Relaxed surfaces of BO3FBe2 (R32)

Miller indices refer to the conventional cell with roughly a = 4.4 Å, c = 12.5 Å. A slab's termination, or an adsorbate's site, needn't be the most stable one. Unless it was free, the lattice is the bulk crystal's, which may come from another functional.

A (0001) slab (8 B, 16 Be, 8 F and 24 O atoms), relaxed in r2SCAN:
56
Lattice="4.4379 0 0 0 7.6867 0 0 0 30.0497" pbc="T T F"
F 0.016 0.064 6.747
Be 0 0.014 8.181
Be 2.225 3.829 8.674
O 3.073 5.108 8.743
O 2.911 0.095 8.848
B 2.209 1.253 8.83
O 2.905 2.464 8.817
O 0.693 3.922 8.78
B 0.016 5.133 8.76
O 0.686 6.298 8.806
O 0.853 1.271 8.895
Be 0.005 2.53 9.321
Be 2.217 6.421 9.278
F 4.413 2.672 10.893
F 2.242 6.28 10.854
Be 2.219 6.382 12.415
Be 4.429 2.578 12.465
O 0.68 1.185 12.91
O 0.68 6.497 12.91
O 3.063 7.683 12.877
B 4.433 7.683 12.895
O 2.898 2.653 12.982
O 0.843 3.84 13.02
B 2.213 3.84 13.004
O 2.897 5.026 12.995
Be 2.213 1.257 13.431
Be 4.436 5.143 13.483
F 2.22 1.186 14.999
F 0.001 5.22 15.05
Be 2.217 1.263 16.567
Be 4.432 5.148 16.618
O 3.062 2.566 17.03
B 4.432 2.565 17.046
O 0.679 1.38 17.055
O 0.679 3.753 17.067
O 2.899 5.221 17.139
O 2.899 7.595 17.139
O 0.844 6.409 17.172
B 2.214 6.409 17.154
Be 0 0.024 17.635
Be 2.21 3.828 17.585
F 0.023 0.126 19.195
F 2.194 3.734 19.157
Be 2.224 3.876 20.729
Be 4.436 7.671 20.772
O 2.905 0.107 21.243
O 0.686 3.941 21.233
O 3.072 5.135 21.155
B 4.428 5.152 21.219
O 0.692 6.311 21.202
O 0.854 1.298 21.306
B 2.235 1.273 21.29
O 2.912 2.483 21.27
Be 0.006 2.577 21.376
Be 2.219 6.391 21.869
F 2.235 6.342 23.303

A (0001) slab (4 B, 8 Be, 4 F and 12 O atoms), relaxed in r2SCAN with the first 12 atoms held:
28
Lattice="4.4379 0 0 -2.219 3.8434 0 0 0 28.4797" pbc="T T F"
B 0 0 11.376
O 3.068 0 11.376
O 0.685 1.187 11.376
O -1.534 2.657 11.376
Be 2.219 1.281 11.885
F 2.219 1.281 13.455
Be 2.219 1.281 15.025
O 0.685 1.376 15.534
O -1.37 2.562 15.534
B 0 2.562 15.534
O 0.685 3.749 15.534
Be 0 0 16.042
Be 0 0 6.978
O 2.91 0.097 7.225
O 0.848 1.275 7.225
O 2.899 2.472 7.225
B 2.219 1.281 7.251
Be 0 2.562 7.777
F 0 2.562 9.29
Be 0 2.562 10.953
F 0 0 17.564
Be 0 0 19.215
O 2.9 0.094 19.635
O 0.85 1.284 19.635
O 2.906 2.465 19.635
B 2.219 1.281 19.67
Be 0 2.562 20.239
F 0 2.562 21.708

A (01-12) slab (4 B, 8 Be, 4 F and 12 O atoms), relaxed in r2SCAN:
28
Lattice="4.4379 0 0 0 4.8836 0 0 0 25.2559" pbc="T T F"
O 0.681 1.245 7.215
Be 2.123 1.556 7.465
F 2.517 2.997 7.458
B 0.007 0.419 8.008
O 3.051 0.483 8.104
Be 2.226 4.068 8.609
O 0.655 4.366 8.812
O 2.87 3.471 9.972
Be 4.417 3.911 10.197
O 0.82 2.727 10.911
B 2.189 2.788 10.945
F 4.433 0.263 11.181
Be 4.416 1.691 11.83
O 2.875 2.168 11.957
O 0.656 1.549 13.299
Be 2.197 2.026 13.426
F 2.214 3.454 14.075
B 4.408 0.93 14.311
O 3.039 0.991 14.345
Be 2.198 4.69 15.058
O 0.651 0.247 15.284
O 2.874 4.236 16.444
Be 0.008 4.533 16.647
O 0.832 3.234 17.152
B 2.226 3.298 17.247
F 0.298 0.72 17.798
Be 4.342 2.162 17.79
O 2.9 2.473 18.041
